Relaxed surfaces of Zr4HfC4 (P-1)

Miller indices refer to the conventional cell with roughly a = 5.8 Å, b = 7.5 Å, c = 7.4 Å, alpha = 90.0°, beta = 59.0°, gamma = 105.0°. A slab's termination, or an adsorbate's site, needn't be the most stable one. Unless it was free, the lattice is the bulk crystal's, which may come from another functional.

A (100) slab (24 C, 6 Hf and 24 Zr atoms), relaxed in r2SCAN:
54
Lattice="7.4136 0 0 0.0023 7.4403 0 0 0 27.0111" pbc="T T F"
C 1.08 4.131 7.628
C 5.591 5.617 7.629
Hf 0.383 6.321 7.622
C 2.569 7.033 7.626
Zr 4.875 0.269 7.707
C 7.075 1.092 7.67
Zr 1.777 1.792 7.712
Zr 6.397 3.438 7.7
Zr 3.27 4.929 7.732
C 4.824 0.38 9.935
Zr 6.994 1.193 9.927
C 1.845 1.857 9.939
C 6.297 3.343 9.929
Zr 1.144 4.008 9.999
C 3.335 4.841 9.969
Zr 5.505 5.558 9.998
Zr 2.646 7.125 9.999
Hf 4.093 2.596 10.06
Hf 3.329 4.841 12.22
Zr 4.769 0.32 12.33
Zr 1.926 1.907 12.327
C 4.06 2.622 12.303
Zr 6.259 3.438 12.342
C 1.123 4.125 12.334
C 5.553 5.566 12.328
C 2.603 7.057 12.347
Zr 0.411 6.243 12.417
Zr 2.553 7.152 14.594
C 4.822 0.389 14.683
C 1.838 1.83 14.677
Zr 4.116 2.517 14.669
C 6.315 3.334 14.709
Zr 1.036 4.048 14.685
Zr 5.606 5.636 14.681
C 0.361 6.338 14.664
Hf 7.046 1.114 14.791
Zr 4.87 0.397 17.013
C 7.04 1.115 17.042
Zr 1.817 1.947 17.012
Hf 6.282 3.36 16.951
Zr 0.317 6.271 17.012
C 4.079 2.613 17.082
C 1.117 4.098 17.072
Zr 3.381 4.762 17.084
C 5.552 5.575 17.076
Zr 7.105 1.027 19.279
Zr 3.978 2.518 19.311
Zr 1.184 4.164 19.299
C 3.3 4.864 19.341
Zr 5.5 5.686 19.304
C 4.784 0.338 19.382
C 1.881 1.825 19.384
C 0.395 6.363 19.385
Hf 2.581 7.074 19.39

A (100) slab (24 C, 6 Hf and 24 Zr atoms), relaxed in r2SCAN:
54
Lattice="7.4136 0 0 0.0023 7.4403 0 0 0 26.945" pbc="T T F"
Zr 6.963 1.246 7.516
C 4.798 0.383 7.584
C 1.821 1.875 7.594
C 6.3 3.308 7.561
C 3.358 4.839 7.644
Hf 4.081 2.602 7.737
Zr 1.144 3.983 7.68
Zr 5.466 5.556 7.677
Zr 2.671 7.139 7.678
C 4.065 2.617 9.931
C 1.111 4.104 9.915
Hf 3.324 4.84 9.874
C 5.553 5.571 9.908
C 2.596 7.073 9.93
Zr 4.783 0.338 9.962
Zr 1.915 1.894 9.959
Zr 6.251 3.426 9.974
Zr 0.409 6.239 9.997
Zr 2.551 7.142 12.215
C 4.822 0.385 12.289
C 1.835 1.827 12.284
Zr 4.109 2.513 12.293
C 6.312 3.343 12.309
Zr 1.045 4.055 12.292
Zr 5.609 5.643 12.292
C 0.364 6.346 12.265
Hf 7.053 1.105 12.414
Hf 6.281 3.365 14.531
C 7.023 1.127 14.636
Zr 4.876 0.416 14.653
Zr 1.812 1.957 14.652
C 4.086 2.643 14.661
C 1.099 4.086 14.656
Zr 3.373 4.768 14.73
C 5.559 5.565 14.68
Zr 0.314 6.268 14.653
Zr 5.514 5.672 16.948
C 4.81 0.367 17.03
Zr 7.084 1.045 16.971
C 1.856 1.854 17.014
Zr 4.006 2.577 16.986
Zr 1.138 4.133 16.983
C 3.327 4.838 17.015
C 0.37 6.339 17.037
Hf 2.599 7.071 17.071
Hf 1.84 1.868 19.208
Zr 4.776 0.487 19.265
Zr 3.252 4.771 19.267
Zr 0.457 6.355 19.268
C 2.565 7.071 19.301
C 7.035 1.163 19.384
C 4.1 2.595 19.351
Zr 6.372 3.225 19.429
C 1.123 4.087 19.361

A (113) slab (40 C, 10 Hf and 40 Zr atoms), relaxed in r2SCAN:
90
Lattice="10.5187 0 0 -0.0158 10.5439 0 0 0 24.5327" pbc="T T F"
C 8.935 0.496 7.605
Zr 0.483 1.554 7.564
C 5.742 1.592 7.616
C 2.636 2.604 7.58
C 10.027 3.654 7.614
C 6.798 4.761 7.604
Zr 5.933 6.782 7.639
C 0.533 6.892 7.596
C 7.859 7.885 7.575
Zr 2.437 7.971 7.648
Zr 9.933 8.963 7.564
C 1.562 9.995 7.589
Hf 3.602 0.638 7.695
Zr 7.914 2.642 7.691
Hf 4.792 3.575 7.688
Zr 1.476 4.634 7.673
Zr 8.962 5.806 7.687
Zr 6.912 10.075 7.686
C 3.64 0.522 9.884
Zr 5.789 1.577 9.904
C 7.919 2.617 9.923
C 4.72 3.675 9.898
C 1.541 4.739 9.896
Zr 6.818 4.719 9.9
C 8.96 5.792 9.91
Hf 0.556 6.765 9.922
C 5.794 6.856 9.888
C 2.572 7.928 9.873
Zr 1.639 10.001 9.936
C 6.858 10.021 9.917
Zr 8.857 0.555 9.973
Zr 2.699 2.683 9.951
Hf 9.921 3.77 9.958
Zr 3.709 5.812 9.961
Zr 7.815 7.844 9.954
Zr 4.736 8.978 9.975
C 9.969 3.673 12.249
Zr 1.56 4.742 12.174
C 3.7 5.798 12.244
C 0.507 6.851 12.249
Zr 2.586 7.893 12.172
C 4.753 8.951 12.245
Zr 3.6 0.467 12.262
C 8.925 0.53 12.288
Zr 8.003 2.59 12.269
C 2.656 2.655 12.284
Zr 4.622 3.738 12.264
Zr 9.025 5.86 12.27
Hf 5.714 6.951 12.266
C 7.856 7.92 12.288
Hf 6.895 9.92 12.266
C 1.583 10.021 12.284
Zr 0.546 1.585 12.359
Zr 10.023 8.978 12.361
C 3.665 0.536 14.623
Zr 8.916 0.515 14.572
C 0.566 1.589 14.637
Zr 5.807 1.608 14.633
Hf 2.704 2.557 14.574
C 7.905 2.652 14.635
Zr 9.926 3.644 14.581
C 4.706 3.71 14.61
Zr 6.836 4.75 14.629
Zr 3.768 5.772 14.559
C 8.985 5.806 14.649
Zr 0.452 6.87 14.597
C 5.751 6.85 14.615
Zr 7.874 7.893 14.558
Zr 4.794 9.027 14.578
C 6.815 10.015 14.644
Hf 1.534 10.106 14.611
C 10.038 8.943 14.66
Zr 3.663 0.522 16.846
Hf 7.833 2.752 16.845
Zr 4.711 3.686 16.841
Hf 9.023 5.689 16.838
Zr 5.697 6.796 16.847
C 5.827 1.566 16.928
Zr 0.631 1.694 16.86
C 2.598 2.673 16.919
C 6.883 4.736 16.917
C 3.69 5.832 16.928
C 0.528 6.876 16.944
Zr 10.172 8.901 16.884
C 1.558 9.98 16.937
Zr 6.676 10.089 16.894
C 9.99 3.723 16.952
Zr 1.623 4.774 16.969
Zr 2.676 7.908 16.969
C 4.75 8.986 16.958

A (1-31) slab (40 C, 10 Hf and 40 Zr atoms), relaxed in r2SCAN:
90
Lattice="6.6548 0 0 3.2389 16.6211 0 0 0 24.6046" pbc="T T F"
Zr 2.433 10.8 7.546
C 0.826 2.538 7.605
C 4.171 2.47 7.604
Zr 5.915 4.079 7.559
C 7.435 5.806 7.595
C 7.437 9.106 7.612
C 4.074 12.467 7.579
C 7.422 12.476 7.637
C 7.374 15.775 7.631
Zr 2.568 0.894 7.666
Zr 5.766 0.895 7.704
Zr 2.436 4.123 7.742
Zr 5.841 7.519 7.69
Hf 2.352 7.579 7.735
C 4.062 9.108 7.66
Zr 5.762 10.79 7.728
Hf 5.817 14.02 7.699
Zr 9.025 14.015 7.707
C 2.495 0.848 9.926
C 5.837 0.842 9.903
C 2.462 4.142 9.938
Zr 7.47 5.847 9.949
C 2.451 7.475 9.935
C 5.761 7.478 9.942
Zr 4.149 9.088 9.896
C 5.762 10.794 9.929
C 5.759 14.09 9.909
C 9.069 14.075 9.936
Zr 7.396 15.791 9.864
Hf 0.882 2.407 9.957
Zr 4.118 2.451 9.988
Zr 4.061 5.888 10.038
Zr 7.381 9.102 10.036
Zr 4.147 12.478 9.957
Hf 7.345 12.512 9.993
Zr 4.087 15.777 10.021
Zr 2.452 4.148 12.205
Zr 9.122 14.054 12.194
Hf 2.428 0.902 12.299
Zr 5.878 0.864 12.274
C 0.832 2.455 12.283
C 4.136 2.458 12.322
C 4.126 5.824 12.282
C 7.431 5.827 12.322
Zr 2.384 7.418 12.331
Hf 5.835 7.38 12.306
C 7.412 9.122 12.335
Zr 5.802 10.836 12.288
C 7.435 12.44 12.296
C 4.067 12.463 12.309
Zr 5.7 14.067 12.317
C 4.09 15.781 12.27
Zr 5.81 4.134 12.4
Zr 2.38 10.849 12.411
Zr 4.202 2.394 14.567
Zr 4.145 5.831 14.617
Hf 7.381 5.875 14.648
Zr 7.414 9.126 14.584
Hf 4.157 12.392 14.612
Zr 7.355 12.426 14.648
Zr 4.121 15.801 14.569
C 2.502 0.804 14.663
C 5.812 0.807 14.669
Zr 0.793 2.435 14.656
C 5.801 4.14 14.666
C 2.425 7.44 14.702
C 5.767 7.434 14.678
Zr 4.105 9.112 14.74
C 2.433 10.828 14.668
C 5.742 10.813 14.696
C 5.739 14.11 14.676
Zr 7.352 15.816 14.709
Hf 5.911 0.703 16.87
Zr 2.421 0.763 16.915
Zr 5.827 4.159 16.862
Zr 2.497 7.387 16.9
Zr 5.695 7.388 16.938
Zr 2.477 10.889 16.898
Hf 5.685 10.883 16.905
Zr 5.739 14.113 16.876
C 7.44 15.795 16.944
C 0.827 2.476 17.009
Zr 2.348 4.203 17.046
C 7.437 5.744 16.999
C 4.092 5.813 17.001
C 4.127 9.128 16.974
C 4.08 12.428 16.968
C 7.428 12.436 17.026
C 4.065 15.797 16.993
Zr 9.069 14.103 17.059

A (011) slab (16 C, 4 Hf and 16 Zr atoms), relaxed in r2SCAN:
36
Lattice="5.7621 0 0 -0.0386 8.8049 0 0 0 24.7019" pbc="T T F"
Hf 5.066 7.836 7.674
C 3.402 0.178 8.1
Zr 0.391 4.73 8.155
C 4.381 6.001 8.531
Zr 1.503 1.516 8.622
C 5.37 2.948 9.003
Zr 2.396 7.227 9.122
C 0.437 8.536 9.412
Zr 3.419 4.11 9.604
Zr 4.327 0.964 9.943
C 1.418 5.333 10.03
C 2.402 2.177 10.52
Zr 5.259 6.633 10.577
Zr 0.515 3.549 11.06
C 3.304 7.862 11.099
Zr 1.55 0.335 11.557
C 4.271 4.712 11.586
Hf 2.465 5.932 12.084
Hf 3.258 2.873 12.618
C 1.452 4.093 13.116
Zr 4.174 8.47 13.145
C 2.419 0.942 13.603
Zr 5.209 5.256 13.641
Zr 0.465 2.172 14.125
C 3.322 6.628 14.182
C 4.306 3.472 14.672
Zr 1.397 7.841 14.759
Zr 2.305 4.695 15.098
C 5.287 0.269 15.289
Zr 3.328 1.578 15.58
C 0.354 5.857 15.699
Zr 4.22 7.289 16.08
C 1.342 2.804 16.17
Zr 5.333 4.075 16.547
C 2.322 8.627 16.602
Hf 0.658 0.969 17.028
